Relaxed structures from a DFT study of these cases:
- an O vacancy near the interface of amorphous SiO2 on amorphous InGaZnO4
- an O vacancy with added N near the interface of amorphous SiO2 on amorphous InGaZnO4

They can include metastable forms and reference structures, such as a clean host or a free molecule. Learned potentials proposed many of the starting structures, and made any amorphous part.

A periodic cell (Ga20In20NO149Si35Zn20, charge +1), relaxed in r2SCAN:
245
Lattice="11 0 0 0 11 0 0 0 26.3236" pbc="T T T"
O 6.881 4.572 0.007
O 4.778 10.32 0.037
O 7.67 10.007 0.135
Si 9.366 10.108 0.074
O 9.838 0.565 0.445
O 6.786 1.921 0.538
Zn 0.486 5.8 0.549
O 1.549 7.507 0.503
Zn 8.903 2.146 0.612
O 4.664 3.761 0.637
Ga 6.309 0.169 0.715
O 2.144 2.546 0.72
O 2.126 10.467 0.809
In 5.408 5.828 0.957
O 9.591 6.041 0.987
O 6.683 7.476 1.12
O 10.024 9.043 1.131
In 8.668 7.579 1.889
Ga 0.89 8.742 1.886
Zn 2.987 3.915 1.983
O 9.06 3.33 2.114
In 1.869 1.045 2.173
O 1.077 4.79 2.189
O 6.007 10.804 2.464
Zn 4.555 9.428 2.639
O 4.259 5.462 2.68
Ga 10.688 3.685 2.839
O 2.653 8.496 2.812
O 5.948 2.905 3.144
O 10.91 7.526 3.086
O 0.674 10.281 3.139
O 0.433 2.077 3.305
Zn 7.811 2.598 3.337
O 3.473 10.965 3.333
O 3.116 2.545 3.415
O 8.123 8.584 3.616
Zn 3.621 7.043 3.734
Ga 5.51 4.562 3.789
Zn 7.421 10.345 3.753
O 6.964 5.695 3.854
Zn 0.775 5.969 3.895
In 4.994 1.262 3.984
O 8.512 0.938 4.068
Ga 2.202 9.885 4.126
O 5.083 8.294 4.199
O 10.319 4.61 4.457
In 10.576 0.672 4.597
Zn 6.796 7.477 4.786
In 9.91 8.251 4.778
O 2.378 6.205 4.95
Ga 2.471 2.222 5.131
O 6.219 10.963 5.223
In 8.36 5.005 5.321
O 1.634 0.579 5.414
O 4.708 4.599 5.437
O 7.248 3.247 5.531
O 2.588 9.069 5.678
O 10.025 10.021 5.745
O 8.559 7.005 5.822
O 4.152 1.853 5.892
Zn 5.011 9.426 5.871
O 1.758 3.625 6.101
O 0.173 7.122 6.088
In 7.856 1.263 6.166
O 9.986 1.933 6.244
Zn 10.809 3.723 6.272
Ga 3.081 4.957 6.267
Ga 1.913 7.558 6.477
Ga 5.613 3.585 6.739
O 6.171 8.043 6.804
O 9.386 4.823 7.257
In 2.047 10.54 7.271
O 3.155 6.465 7.383
O 6.158 1.899 7.488
Ga 9.972 6.672 7.457
O 4.226 10.202 7.486
Ga 4.531 1.023 7.634
O 6.49 5.041 7.619
Zn 9.941 9.965 7.68
O 3.895 3.942 7.848
Ga 7.465 8.823 7.842
O 7.885 10.72 7.753
Zn 5.236 6.658 7.939
O 1.586 8.634 8.127
Zn 10.38 1.765 8.227
O 9.194 8.221 8.182
O 2.791 1.325 8.345
O 0.31 0.073 8.389
O 8.519 2.302 8.535
Ga 7.867 4.103 8.544
Ga 2.42 3.127 8.654
O 0.566 3.312 8.711
O 0.332 6.163 8.72
Ga 7.091 1.039 9.053
In 2.26 6.967 9.383
O 5.205 0.647 9.538
O 4.381 7.598 9.475
Ga 10.726 4.706 9.647
O 6.851 8.858 9.568
In 4.853 9.578 9.74
O 6.52 3.37 9.778
O 8.857 4.975 9.889
Zn 0.891 9.588 9.876
Zn 4.845 4.266 10.006
O 3.136 3.093 10.423
O 3.413 5.539 10.489
In 3.148 1.076 10.646
O 2.863 10.056 10.562
O 10.166 10.131 10.619
O 7.702 0.542 10.77
In 8.303 9.336 10.916
O 1.253 7.998 10.962
O 6.07 5.865 11.131
In 7.662 2.612 11.303
O 0.423 4.852 11.348
Ga 7.869 5.795 11.307
Ga 10.395 0.741 11.435
O 9.707 2.417 11.361
Ga 4.567 6.913 11.37
O 1.173 1.184 11.529
O 8.903 7.263 11.721
Zn 2.398 4.502 11.84
O 5.065 8.882 11.87
In 0.247 6.837 12.309
O 8.12 4.372 12.54
O 5.929 2.619 12.571
Zn 10.234 3.862 12.589
In 2.872 9.134 12.586
O 3.682 0.959 12.785
O 2.235 6.197 12.948
N 3.336 7.093 12.889
O 7.731 9.53 12.932
O 10.011 0.099 13.244
Si 5.069 1.506 13.41
Zn 8.015 0.333 13.528
In 1.582 1.467 13.523
O 2.55 3.359 13.547
Ga 5.881 9.286 13.48
Zn 8.622 7.898 13.606
O 10.554 8.417 13.624
O 6.043 0.264 13.701
O 10.334 5.551 13.729
O 1.422 10.338 13.812
O 10.867 2.644 14.097
In 6.883 3.758 14.14
Si 10.851 9.936 14.053
O 6.673 7.717 14.31
O 8.202 2.077 14.36
O 4.253 9.423 14.496
O 4.775 2.531 14.731
Si 3.329 3.337 14.956
Si 9.604 2.534 15.092
Si 9.844 5.496 15.244
O 6.34 5.231 15.333
O 8.65 6.616 15.433
Si 6.971 6.685 15.518
O 9.15 4.042 15.554
O 3.463 4.803 15.603
O 10.345 10.065 15.598
O 2.486 2.28 15.923
Si 4.207 9.881 16.038
O 0.082 5.665 16.238
O 9.953 1.567 16.326
O 5.528 10.771 16.319
O 2.88 10.766 16.376
Si 9.65 0.011 16.699
O 8.047 10.821 16.672
O 6.552 7.306 16.942
Si 2.67 1.172 17.147
O 4.271 8.684 17.107
Si 3.607 4.989 17.221
Si 6.646 0.243 17.361
O 6.485 1.854 17.566
O 4.644 3.813 17.565
Si 0.594 5.469 17.746
O 2.092 4.836 17.795
Si 5.218 7.591 17.814
O 4.274 6.291 17.855
O 1.362 1.212 18.064
O 3.941 1.432 18.109
O 10.243 10.694 18.156
Si 5.163 2.485 18.272
O 0.609 6.972 18.343
O 10.569 4.511 18.555
O 6.482 10.571 18.815
Si 0.137 0.743 19.014
O 10.173 1.999 19.342
O 5.764 8.091 19.263
O 2.641 8.118 19.647
O 5.5 2.851 19.8
Si 10.361 3.526 19.827
Si 1.201 7.384 19.776
Si 5.886 9.582 19.938
O 0.67 0.032 20.346
O 3.176 3.955 20.441
O 4.367 9.941 20.39
O 0.211 8.415 20.53
O 1.412 6.021 20.607
O 0.688 3.524 20.735
O 9.088 4.009 20.714
Si 4.721 3.775 20.871
Si 3.377 8.791 20.936
O 5.308 5.284 20.962
Si 1.839 4.56 21.12
Si 0.707 9.748 21.329
O 6.756 9.714 21.279
O 4.122 7.611 21.76
O 2.229 9.491 21.833
Si 5.098 6.384 22.138
O 4.84 3.029 22.288
Si 8.799 3.937 22.309
O 6.565 6.965 22.414
O 7.467 3.074 22.598
O 10.785 9.991 22.605
O 2.039 4.708 22.702
O 6.055 0.812 22.84
O 8.977 8.068 22.842
Si 6.74 10.344 22.795
O 10.139 3.37 23.008
O 8.606 5.419 22.993
Si 6.081 2.394 23.11
O 8.305 10.616 23.138
Si 7.941 6.896 23.223
O 4.467 5.597 23.432
Si 9.466 9.531 23.385
O 6.055 9.346 23.839
Si 2.993 5.079 23.939
Si 10.584 3.431 24.572
O 5.807 2.752 24.657
O 2.388 6.37 24.721
O 0.777 2.366 24.788
O 3.018 3.725 24.835
O 7.654 6.937 24.826
O 9.793 9.492 24.957
O 3.019 0.95 25.125
O 10.919 4.928 25.147
O 2.846 9.11 25.075
O 9.153 3.163 25.333
Si 2.271 2.392 25.432
In 6.213 8.451 25.638
In 8.722 5.254 25.661
Si 2.765 7.602 25.714
Si 3.174 10.5 25.892
Si 5.979 3.207 26.196
O 4.313 7.308 26.212

A periodic cell (Ga20In20NO149Si35Zn20, charge +4, net moment 1 μB), relaxed in HSE06:
245
Lattice="11 0 0 0 11 0 0 0 26.3236" pbc="T T T"
O 6.9 4.578 0.011
Si 9.375 10.113 0.032
O 7.677 10.01 0.138
O 4.731 10.339 0.14
O 9.855 0.554 0.432
Zn 8.945 2.148 0.482
Zn 0.496 5.844 0.486
O 1.598 7.517 0.512
O 6.8 1.937 0.55
Ga 6.316 0.177 0.698
O 2.146 2.525 0.719
O 4.696 3.774 0.65
O 2.085 10.432 0.818
In 5.436 5.841 0.92
O 9.605 6.062 0.996
O 6.717 7.482 1.098
O 10.058 9.057 1.091
In 8.691 7.632 1.84
Ga 0.936 8.819 1.817
Zn 3.05 3.906 1.921
O 9.201 3.268 2.052
O 1.137 4.81 2.148
In 1.896 1.045 2.16
O 6.046 10.866 2.473
Zn 4.565 9.495 2.569
O 4.345 5.497 2.691
Ga 10.782 3.689 2.808
O 2.696 8.535 2.811
O 10.986 7.611 3.102
O 0.711 10.34 3.135
Zn 7.886 2.537 3.157
O 6.059 2.937 3.273
O 3.482 0.005 3.353
O 0.581 2.143 3.412
O 3.212 2.604 3.412
O 8.187 8.614 3.606
Zn 0.866 6.023 3.747
Zn 3.673 7.082 3.694
Zn 7.46 10.384 3.745
Ga 5.57 4.609 3.8
O 7.033 5.718 3.875
In 5.021 1.293 3.967
O 8.557 0.98 4.104
Ga 2.226 9.878 4.112
O 5.12 8.351 4.181
O 10.397 4.655 4.424
In 10.619 0.679 4.573
Zn 6.844 7.517 4.704
In 9.96 8.257 4.781
O 2.401 6.25 4.946
Ga 2.468 2.239 5.064
O 6.262 0.034 5.227
In 8.466 5.057 5.263
O 1.663 0.61 5.431
O 4.795 4.7 5.489
O 7.347 3.367 5.72
O 2.492 9.088 5.711
O 10.094 10.029 5.738
Zn 5.108 9.489 5.809
O 4.149 1.908 5.865
O 8.595 7.038 5.851
In 7.913 1.337 6.178
O 10.092 1.97 6.203
O 1.86 3.612 6.22
Zn 10.87 3.76 6.18
Ga 3.118 5 6.193
O 0.18 7.186 6.211
Ga 1.929 7.549 6.5
Ga 5.708 3.639 6.743
O 6.161 8.077 6.827
In 1.992 10.559 7.233
O 9.468 4.876 7.28
O 3.087 6.402 7.439
O 4.21 10.244 7.415
Ga 4.509 1.075 7.538
O 6.142 1.911 7.469
Ga 9.945 6.736 7.511
Zn 9.861 10.024 7.644
O 6.495 5.01 7.826
Zn 5.271 6.619 7.821
O 7.865 10.727 7.76
O 4.026 3.967 7.93
Ga 7.43 8.862 7.877
Zn 10.469 1.791 8.161
O 2.791 1.34 8.35
O 9.145 8.261 8.272
O 1.716 8.665 8.273
O 0.299 0.047 8.404
O 8.585 2.267 8.367
Ga 2.455 3.157 8.5
Ga 8.015 4.058 8.462
O 0.632 3.343 8.754
O 0.287 6.302 8.932
Ga 7.049 1.194 9.054
O 4.398 7.564 9.38
In 4.732 9.613 9.434
O 5.154 0.662 9.528
In 2.251 6.983 9.468
O 6.732 8.886 9.609
Ga 10.79 4.704 9.669
O 6.698 3.126 9.775
Zn 5.03 4.073 9.796
O 8.93 4.872 9.9
Zn 0.925 9.61 9.875
O 3.231 3.218 10.341
In 3.201 1.15 10.603
O 2.945 10.088 10.577
O 7.756 0.559 10.698
O 10.226 10.066 10.709
In 8.265 9.467 10.824
O 6.112 5.672 10.909
O 3.254 5.912 11.038
Ga 4.809 6.901 11.088
Ga 7.906 5.67 11.251
O 1.416 8.06 11.299
O 9.804 2.41 11.351
In 7.765 2.54 11.411
O 0.503 4.925 11.395
Ga 10.456 0.722 11.464
O 1.242 1.169 11.562
O 8.839 7.2 11.692
Zn 2.43 4.344 11.779
In 10.934 6.91 12.139
O 4.739 8.446 12.105
In 2.769 9.23 12.545
O 5.991 2.543 12.593
Zn 10.312 3.851 12.611
O 8.137 4.344 12.554
O 3.671 0.986 12.756
O 7.555 9.455 12.798
O 9.913 0.063 13.227
Si 5.068 1.477 13.409
O 2.556 3.407 13.526
Ga 5.766 9.189 13.515
Zn 7.927 0.205 13.599
In 1.615 1.459 13.574
Zn 8.501 7.908 13.593
O 10.434 8.412 13.604
O 5.952 0.165 13.689
O 10.41 5.568 13.712
O 1.338 10.313 13.775
Si 10.762 9.924 14.044
O 10.876 2.586 14.087
In 6.917 3.7 14.18
N 2.037 7.284 14.223
O 8.201 2.011 14.291
O 6.624 7.754 14.403
O 4.099 9.359 14.458
O 4.772 2.521 14.701
Si 3.331 3.313 14.951
Si 9.588 2.474 15.053
O 6.26 5.233 15.202
Si 9.826 5.467 15.203
O 8.602 6.557 15.349
O 2.122 7.384 15.341
O 9.111 4.003 15.43
Si 6.939 6.635 15.538
O 3.398 4.781 15.596
O 10.288 10.046 15.584
O 2.472 2.158 15.799
Si 4.138 9.795 16.038
O 0.013 5.614 16.242
O 9.892 1.533 16.301
O 5.465 10.679 16.278
O 2.813 10.664 16.382
O 7.977 10.795 16.6
Si 9.579 10.983 16.698
O 6.55 7.16 16.992
O 4.275 8.539 17.012
Si 2.607 1.094 17.115
Si 3.545 4.93 17.238
Si 6.577 0.177 17.334
O 6.393 1.782 17.526
O 4.555 3.712 17.475
O 2.026 4.786 17.768
Si 0.529 5.427 17.762
Si 5.202 7.497 17.834
O 4.249 6.203 17.877
O 1.272 1.171 17.971
O 3.864 1.368 18.072
O 10.16 10.668 18.146
Si 5.086 2.422 18.253
O 0.565 6.932 18.33
O 10.508 4.463 18.54
O 6.445 10.5 18.774
Si 0.088 0.708 18.99
O 10.142 1.965 19.325
O 5.729 8.051 19.253
O 2.593 8.068 19.625
O 5.421 2.839 19.756
Si 10.326 3.486 19.825
Si 1.148 7.351 19.772
Si 5.84 9.546 19.929
O 4.314 9.901 20.329
O 0.668 10.992 20.289
O 3.147 3.97 20.461
O 0.166 8.397 20.505
O 1.344 5.99 20.602
O 0.666 3.493 20.709
O 9.05 3.968 20.694
Si 4.694 3.77 20.864
O 5.308 5.267 20.939
Si 3.335 8.753 20.904
Si 1.793 4.542 21.131
Si 0.679 9.725 21.297
O 6.689 9.708 21.273
O 4.102 7.589 21.721
O 2.195 9.454 21.803
Si 5.075 6.366 22.112
O 4.846 3.02 22.271
Si 8.782 3.925 22.29
O 6.527 6.961 22.427
O 7.469 3.053 22.606
O 10.758 9.994 22.564
O 1.982 4.694 22.715
O 6.032 0.811 22.846
O 8.952 8.064 22.806
Si 6.709 10.345 22.785
O 8.587 5.414 22.944
O 10.146 3.391 22.969
Si 6.077 2.389 23.104
O 8.278 10.605 23.097
Si 7.931 6.882 23.182
Si 9.442 9.527 23.339
O 4.425 5.575 23.391
Si 2.97 5.059 23.926
O 6.034 9.375 23.862
Si 10.583 3.472 24.526
O 5.808 2.752 24.657
O 2.399 6.345 24.747
O 0.751 2.393 24.8
O 3.009 3.709 24.835
O 7.671 6.925 24.796
O 9.763 9.492 24.916
O 2.977 0.927 25.142
O 10.902 4.963 25.118
O 2.866 9.102 25.08
O 9.141 3.219 25.271
Si 2.249 2.382 25.421
In 6.265 8.426 25.6
In 8.735 5.287 25.656
Si 2.798 7.592 25.703
Si 3.154 10.486 25.903
Si 5.998 3.217 26.183
O 4.35 7.307 26.192

A periodic cell (Ga20In20NO149Si35Zn20, charge +4, net moment 1 μB), relaxed in HSE06:
245
Lattice="11 0 0 0 11 0 0 0 26.3236" pbc="T T T"
O 6.902 4.579 0.014
Si 9.377 10.113 0.039
O 7.68 10.013 0.148
O 4.74 10.343 0.139
O 9.863 0.555 0.428
Zn 8.956 2.15 0.489
Zn 0.494 5.849 0.49
O 1.598 7.523 0.518
O 6.81 1.941 0.574
Ga 6.321 0.181 0.707
O 2.148 2.53 0.727
O 4.702 3.773 0.663
O 2.094 10.437 0.825
In 5.438 5.843 0.922
O 9.602 6.069 0.994
O 6.713 7.488 1.105
O 10.059 9.062 1.103
In 8.687 7.635 1.843
Ga 0.938 8.822 1.825
Zn 3.053 3.912 1.928
O 9.209 3.272 2.058
In 1.9 1.05 2.166
O 1.139 4.816 2.153
O 6.046 10.869 2.482
Zn 4.569 9.499 2.58
O 4.349 5.503 2.696
Ga 10.787 3.694 2.816
O 2.7 8.54 2.819
O 10.991 7.614 3.108
O 0.715 10.346 3.141
Zn 7.888 2.542 3.156
O 6.063 2.944 3.281
O 3.484 0.012 3.361
O 0.587 2.149 3.422
O 3.214 2.612 3.421
O 8.189 8.621 3.61
Zn 3.678 7.087 3.699
Ga 5.577 4.617 3.805
Zn 0.871 6.028 3.754
Zn 7.464 10.391 3.753
O 7.04 5.726 3.879
In 5.024 1.301 3.973
O 8.561 0.987 4.109
Ga 2.229 9.884 4.12
O 5.123 8.357 4.191
O 10.404 4.658 4.433
In 10.623 0.686 4.58
Zn 6.849 7.524 4.711
In 9.963 8.262 4.784
O 2.407 6.253 4.95
Ga 2.47 2.245 5.072
O 6.266 0.043 5.233
In 8.472 5.064 5.269
O 1.665 0.617 5.44
O 4.803 4.71 5.494
O 7.352 3.377 5.727
O 2.499 9.096 5.718
O 10.098 10.035 5.74
Zn 5.113 9.499 5.817
O 4.152 1.915 5.87
O 8.6 7.045 5.856
In 7.916 1.347 6.182
O 10.095 1.976 6.214
O 1.867 3.617 6.238
Zn 10.872 3.767 6.192
Ga 3.126 5.008 6.2
O 0.185 7.19 6.212
Ga 1.933 7.556 6.503
Ga 5.717 3.653 6.751
O 6.173 8.09 6.831
In 1.998 10.567 7.242
O 9.472 4.886 7.287
O 3.095 6.415 7.441
O 4.217 10.255 7.423
Ga 4.514 1.087 7.542
O 6.147 1.923 7.475
Ga 9.954 6.744 7.516
Zn 9.867 10.035 7.645
O 6.501 5.025 7.834
Zn 5.278 6.635 7.821
O 7.872 10.739 7.763
O 4.031 3.98 7.932
Ga 7.441 8.874 7.884
Zn 10.47 1.802 8.175
O 2.794 1.352 8.348
O 9.156 8.271 8.274
O 1.71 8.673 8.276
O 0.301 0.057 8.412
O 8.588 2.282 8.38
Ga 2.455 3.168 8.486
Ga 8.02 4.074 8.477
O 0.634 3.352 8.769
O 0.298 6.309 8.934
Ga 7.054 1.21 9.059
O 4.403 7.589 9.371
In 4.747 9.632 9.445
O 5.158 0.68 9.535
In 2.259 6.994 9.47
O 6.744 8.897 9.615
Ga 10.801 4.719 9.686
O 6.697 3.145 9.787
Zn 5.029 4.102 9.803
O 8.941 4.884 9.913
Zn 0.921 9.618 9.876
O 3.233 3.225 10.337
In 3.2 1.17 10.601
O 2.937 10.114 10.557
O 7.76 0.569 10.7
O 10.234 10.075 10.73
In 8.271 9.477 10.84
O 6.127 5.702 10.913
O 3.289 5.897 11.004
Ga 4.824 6.932 11.075
Ga 7.918 5.685 11.263
O 1.444 8.068 11.317
O 9.804 2.418 11.372
In 7.762 2.546 11.422
O 0.517 4.94 11.412
Ga 10.457 0.73 11.487
O 1.246 1.176 11.581
O 8.851 7.215 11.705
Zn 2.434 4.337 11.767
O 4.756 8.498 12.072
In 10.948 6.936 12.175
In 2.787 9.332 12.539
O 5.984 2.539 12.608
Zn 10.31 3.867 12.623
O 8.132 4.351 12.561
O 3.674 0.961 12.764
O 7.562 9.469 12.812
O 9.92 0.075 13.253
Si 5.066 1.468 13.425
O 2.568 3.406 13.541
Ga 5.769 9.197 13.516
Zn 7.935 0.208 13.64
In 1.602 1.471 13.595
Zn 8.5 7.917 13.607
O 10.423 8.428 13.621
O 5.957 0.164 13.719
O 10.403 5.578 13.722
N 2.346 7.12 13.748
O 3.272 6.481 13.849
O 1.34 10.328 13.794
O 10.874 2.605 14.106
Si 10.768 9.93 14.069
In 6.915 3.704 14.186
O 8.201 2.026 14.307
O 6.619 7.759 14.406
O 4.088 9.359 14.451
O 4.767 2.503 14.722
Si 3.325 3.288 14.976
Si 9.586 2.49 15.073
O 6.247 5.239 15.195
Si 9.83 5.484 15.219
O 8.595 6.563 15.363
O 9.113 4.019 15.451
Si 6.93 6.637 15.54
O 10.297 10.059 15.609
O 3.379 4.729 15.667
O 2.461 2.122 15.804
Si 4.117 9.764 16.04
O 0.029 5.633 16.248
O 9.883 1.544 16.318
O 5.45 10.632 16.303
O 2.797 10.633 16.396
O 7.967 10.8 16.584
Si 9.569 10.993 16.711
O 6.529 7.149 16.996
O 4.233 8.483 16.984
Si 2.591 1.063 17.127
Si 6.568 0.159 17.337
Si 3.526 4.902 17.301
O 6.37 1.76 17.536
O 4.542 3.695 17.549
O 2.003 4.776 17.82
Si 0.515 5.438 17.777
Si 5.177 7.479 17.836
O 4.237 6.18 17.921
O 1.255 1.151 17.979
O 3.848 1.337 18.086
O 10.124 10.679 18.169
Si 5.071 2.386 18.29
O 0.556 6.94 18.348
O 10.476 4.481 18.544
O 6.467 10.488 18.782
Si 0.069 0.71 19.007
O 5.71 8.053 19.245
O 10.137 1.978 19.335
O 2.591 8.091 19.622
O 5.409 2.781 19.799
Si 10.31 3.501 19.831
Si 1.155 7.36 19.782
Si 5.845 9.54 19.933
O 4.323 9.91 20.337
O 0.65 10.995 20.306
O 3.142 3.943 20.481
O 0.17 8.396 20.525
O 1.377 6.003 20.61
O 0.652 3.517 20.709
O 9.036 3.975 20.707
Si 4.689 3.745 20.886
O 5.301 5.246 20.943
Si 3.339 8.762 20.904
Si 1.794 4.545 21.138
Si 0.682 9.727 21.312
O 6.696 9.695 21.276
O 4.106 7.586 21.709
O 2.203 9.464 21.808
Si 5.073 6.358 22.105
O 4.84 3.018 22.305
Si 8.778 3.924 22.304
O 6.529 6.948 22.416
O 7.466 3.05 22.624
O 10.765 9.986 22.585
O 1.976 4.692 22.725
O 6.036 0.803 22.847
O 8.95 8.058 22.813
Si 6.713 10.338 22.787
O 10.146 3.389 22.976
O 8.585 5.41 22.967
Si 6.078 2.38 23.122
O 8.282 10.6 23.102
Si 7.923 6.88 23.188
Si 9.443 9.519 23.348
O 4.42 5.581 23.391
Si 2.967 5.064 23.931
O 6.037 9.366 23.861
Si 10.587 3.474 24.531
O 5.815 2.729 24.679
O 0.757 2.398 24.805
O 3.013 3.718 24.847
O 2.397 6.352 24.751
O 7.657 6.926 24.801
O 9.758 9.48 24.927
O 2.984 0.934 25.15
O 10.905 4.966 25.122
O 2.869 9.108 25.086
O 9.146 3.221 25.278
Si 2.254 2.388 25.428
In 6.26 8.433 25.608
In 8.736 5.291 25.653
Si 2.798 7.597 25.708
Si 3.16 10.492 25.908
Si 6.004 3.214 26.198
O 4.348 7.309 26.198

A periodic cell (Ga20In20NO149Si35Zn20, charge +3, net moment 2 μB), relaxed in HSE06:
245
Lattice="11 0 0 0 11 0 0 0 26.3236" pbc="T T T"
O 6.89 4.578 0.004
Si 9.37 10.118 0.035
O 7.673 10.006 0.132
O 4.746 10.335 0.107
O 9.834 0.566 0.429
O 6.786 1.933 0.541
Zn 8.915 2.156 0.54
Zn 0.487 5.838 0.504
O 1.587 7.516 0.509
O 4.686 3.777 0.648
Ga 6.315 0.175 0.7
O 2.161 2.522 0.724
O 2.099 10.44 0.817
In 5.43 5.839 0.927
O 9.592 6.067 0.988
O 6.705 7.484 1.099
O 10.052 9.063 1.094
In 8.681 7.635 1.837
Ga 0.936 8.805 1.831
Zn 3.04 3.905 1.942
O 9.153 3.286 2.096
In 1.903 1.044 2.169
O 1.12 4.8 2.153
O 6.049 10.846 2.47
Zn 4.584 9.472 2.596
O 4.335 5.486 2.69
Ga 10.76 3.682 2.817
O 2.707 8.525 2.803
O 10.986 7.593 3.09
O 0.72 10.32 3.137
O 6.025 2.922 3.236
Zn 7.873 2.56 3.262
O 3.495 10.997 3.345
O 0.539 2.114 3.369
O 3.186 2.588 3.426
O 8.184 8.609 3.599
Zn 3.672 7.072 3.706
Ga 5.562 4.592 3.798
Zn 0.855 6.007 3.777
Zn 7.46 10.376 3.755
O 7.022 5.703 3.877
In 5.026 1.279 3.982
O 8.559 0.962 4.122
Ga 2.24 9.872 4.108
O 5.127 8.331 4.19
O 10.395 4.641 4.433
In 10.626 0.672 4.581
Zn 6.853 7.505 4.723
In 9.961 8.25 4.769
O 2.408 6.231 4.941
Ga 2.491 2.232 5.1
O 6.257 0.011 5.229
In 8.454 5.042 5.276
O 1.674 0.601 5.426
O 4.787 4.664 5.481
O 7.338 3.319 5.642
O 2.552 9.082 5.694
O 10.102 10.017 5.73
O 8.603 7.027 5.826
Zn 5.098 9.471 5.832
O 4.166 1.889 5.886
In 7.928 1.314 6.201
O 10.102 1.957 6.215
O 1.857 3.61 6.212
Zn 10.871 3.753 6.201
Ga 3.122 4.989 6.208
O 0.195 7.172 6.168
Ga 1.94 7.559 6.496
Ga 5.715 3.618 6.736
O 6.192 8.071 6.819
In 2.027 10.553 7.236
O 9.457 4.861 7.255
O 3.127 6.415 7.413
O 4.23 10.236 7.447
O 6.165 1.906 7.473
Ga 9.981 6.71 7.493
Ga 4.53 1.066 7.582
Zn 9.889 10.005 7.642
O 6.532 5.006 7.76
Zn 5.29 6.617 7.814
O 7.892 10.722 7.763
O 4.026 3.965 7.938
Ga 7.453 8.857 7.883
Zn 10.482 1.786 8.182
O 9.172 8.239 8.243
O 1.706 8.653 8.208
O 0.322 0.041 8.386
O 2.804 1.334 8.36
O 8.592 2.271 8.377
Ga 8.018 4.066 8.487
Ga 2.471 3.148 8.551
O 0.642 3.328 8.778
O 0.343 6.228 8.832
Ga 7.064 1.201 9.079
In 2.268 6.975 9.43
O 4.422 7.579 9.354
O 5.173 0.671 9.534
In 4.756 9.618 9.501
O 6.766 8.896 9.611
Ga 10.822 4.711 9.704
O 6.693 3.154 9.771
Zn 5.009 4.096 9.852
O 8.958 4.891 9.896
Zn 0.909 9.594 9.858
O 3.238 3.195 10.367
In 3.182 1.131 10.64
O 2.952 10.076 10.609
O 7.756 0.578 10.728
O 10.216 10.125 10.675
In 8.298 9.448 10.847
O 6.171 5.704 10.878
O 3.338 5.845 10.931
Ga 4.846 6.907 11.062
O 1.364 8.048 11.102
Ga 7.963 5.715 11.261
O 9.796 2.447 11.356
In 7.755 2.574 11.421
O 0.533 4.938 11.42
Ga 10.445 0.755 11.471
O 1.225 1.217 11.559
O 8.904 7.228 11.697
Zn 2.451 4.375 11.805
O 4.78 8.469 12.045
In 0.103 6.93 12.314
O 5.98 2.583 12.601
Zn 10.323 3.866 12.629
O 8.127 4.37 12.556
In 2.728 9.075 12.556
O 3.666 1.036 12.767
O 7.538 9.472 12.792
O 9.902 0.094 13.226
Si 5.064 1.506 13.417
O 2.541 3.422 13.536
Ga 5.758 9.198 13.498
Zn 7.916 0.23 13.558
In 1.614 1.458 13.576
N 2.075 7.211 13.646
Zn 8.491 7.908 13.568
O 10.372 8.466 13.612
O 5.947 0.193 13.684
O 10.355 5.553 13.739
O 1.322 10.333 13.754
O 10.866 2.592 14.113
Si 10.755 9.957 14.053
In 6.918 3.729 14.188
O 8.188 2.026 14.29
O 6.629 7.742 14.371
O 4.119 9.359 14.451
O 4.766 2.539 14.716
O 2.015 7.233 14.848
Si 3.322 3.33 14.954
Si 9.568 2.485 15.065
O 6.257 5.242 15.239
Si 9.797 5.47 15.237
O 8.591 6.568 15.401
O 9.074 4.006 15.454
Si 6.928 6.654 15.54
O 3.405 4.785 15.609
O 10.293 10.098 15.596
O 2.461 2.182 15.809
Si 4.119 9.794 16.022
O 9.85 1.563 16.335
O 10.992 5.591 16.266
O 5.452 10.674 16.283
O 2.805 10.688 16.355
O 7.965 10.792 16.626
Si 9.563 0.005 16.711
O 6.516 7.22 16.975
O 4.223 8.569 17.04
Si 2.599 1.106 17.104
Si 3.541 4.951 17.238
Si 6.557 0.183 17.333
O 6.379 1.791 17.52
O 4.553 3.739 17.512
O 2.027 4.796 17.785
Si 0.53 5.43 17.77
Si 5.17 7.527 17.827
O 4.242 6.219 17.891
O 1.268 1.172 17.972
O 3.852 1.38 18.07
O 10.145 10.681 18.161
Si 5.076 2.43 18.252
O 0.555 6.934 18.345
O 10.519 4.468 18.572
O 6.416 10.528 18.786
Si 0.089 0.709 18.995
O 5.709 8.069 19.253
O 10.151 1.966 19.355
O 2.588 8.073 19.641
O 5.417 2.821 19.765
Si 10.331 3.488 19.847
Si 1.145 7.352 19.778
Si 5.826 9.559 19.931
O 0.679 10.986 20.289
O 4.306 9.909 20.363
O 3.143 3.963 20.466
O 0.162 8.393 20.518
O 1.347 5.993 20.613
O 0.663 3.494 20.743
O 9.052 3.969 20.717
Si 4.69 3.76 20.863
O 5.304 5.258 20.945
Si 3.33 8.751 20.921
Si 1.796 4.545 21.138
Si 0.677 9.724 21.301
O 6.69 9.712 21.269
O 4.1 7.582 21.732
O 2.187 9.445 21.824
Si 5.077 6.36 22.115
O 4.838 3.014 22.274
Si 8.779 3.921 22.31
O 6.534 6.951 22.418
O 7.461 3.052 22.618
O 10.748 10.002 22.561
O 1.991 4.7 22.721
O 8.954 8.06 22.817
Si 6.703 10.34 22.784
O 6.027 0.806 22.853
O 10.133 3.376 22.998
O 8.586 5.409 22.972
Si 6.068 2.386 23.109
O 8.271 10.601 23.104
Si 7.927 6.882 23.192
Si 9.439 9.528 23.344
O 4.435 5.574 23.402
O 6.029 9.359 23.85
Si 2.976 5.061 23.933
Si 10.579 3.461 24.553
O 5.793 2.752 24.658
O 2.4 6.349 24.746
O 0.755 2.389 24.814
O 3.01 3.71 24.838
O 7.658 6.93 24.803
O 9.769 9.5 24.919
O 2.984 0.93 25.136
O 10.902 4.957 25.129
O 2.861 9.103 25.08
O 9.145 3.211 25.311
Si 2.256 2.382 25.428
In 6.245 8.435 25.606
In 8.727 5.283 25.654
Si 2.791 7.594 25.706
Si 3.16 10.489 25.9
Si 5.987 3.216 26.184
O 4.341 7.307 26.198
